Relaxed structures from a DFT study of the reaction MoO* → Mo* + O* on Mo(110) precovered with 10.7 O per nm²

They can include metastable forms and reference structures, such as a clean host or a free molecule. Learned potentials proposed many of the starting structures, and made any amorphous part.

A slab (Mo64O12), relaxed in rev-vdW-DF2 with the first 32 atoms held:
76
Lattice="10.9074 0 0 -3.6358 10.2836 0 0 0 22.5" pbc="T T F"
Mo 0 0 6
Mo 2.727 0 6
Mo 5.454 0 6
Mo 8.181 0 6
Mo -0.909 2.571 6
Mo 1.818 2.571 6
Mo 4.545 2.571 6
Mo 7.272 2.571 6
Mo -1.818 5.142 6
Mo 0.909 5.142 6
Mo 3.636 5.142 6
Mo 6.363 5.142 6
Mo -2.727 7.713 6
Mo 0 7.713 6
Mo 2.727 7.713 6
Mo 5.454 7.713 6
Mo 0.909 1.285 8.226
Mo 3.636 1.285 8.226
Mo 6.363 1.285 8.226
Mo 9.089 1.285 8.226
Mo 0 3.856 8.226
Mo 2.727 3.856 8.226
Mo 5.454 3.856 8.226
Mo 8.181 3.856 8.226
Mo -0.909 6.427 8.226
Mo 1.818 6.427 8.226
Mo 4.545 6.427 8.226
Mo 7.272 6.427 8.226
Mo -1.818 8.998 8.226
Mo 0.909 8.998 8.226
Mo 3.636 8.998 8.226
Mo 6.363 8.998 8.226
Mo 0.929 5.12 10.415
Mo 3.653 5.121 10.448
Mo 6.393 5.114 10.442
Mo -0.895 2.57 10.474
Mo 1.846 2.554 10.458
Mo 4.584 2.559 10.475
Mo 7.289 2.561 10.479
Mo -1.781 5.118 10.466
Mo -2.693 7.685 10.501
Mo 0.033 7.684 10.476
Mo 2.748 7.684 10.482
Mo 5.46 7.689 10.476
Mo -3.624 10.273 10.48
Mo -0.876 10.268 10.48
Mo 1.835 10.273 10.487
Mo 4.554 10.275 10.483
Mo 0.066 3.743 12.649
Mo 2.712 3.844 12.584
Mo 0.936 1.161 12.662
Mo 6.402 1.217 12.735
Mo 9.127 1.215 12.729
Mo 5.438 3.853 12.68
Mo -0.683 6.308 12.706
Mo 1.944 6.354 12.656
Mo 4.76 6.421 12.655
Mo 7.393 6.385 12.655
Mo -1.682 8.928 12.727
Mo 1.034 8.958 12.732
Mo 3.754 8.971 12.741
Mo 6.477 8.95 12.728
Mo 3.62 1.25 12.756
Mo 8.172 3.819 12.754
O 3.976 2.974 13.841
O 8.733 5.462 13.837
O 2.225 0.308 13.915
O 4.969 0.311 13.916
O 7.722 0.306 13.936
O 10.47 0.305 13.905
O 6.737 2.936 13.886
O 9.623 2.894 13.861
O -0.359 7.948 13.876
O 2.378 7.893 13.859
O 5.083 7.962 13.899
O 7.797 7.972 13.867
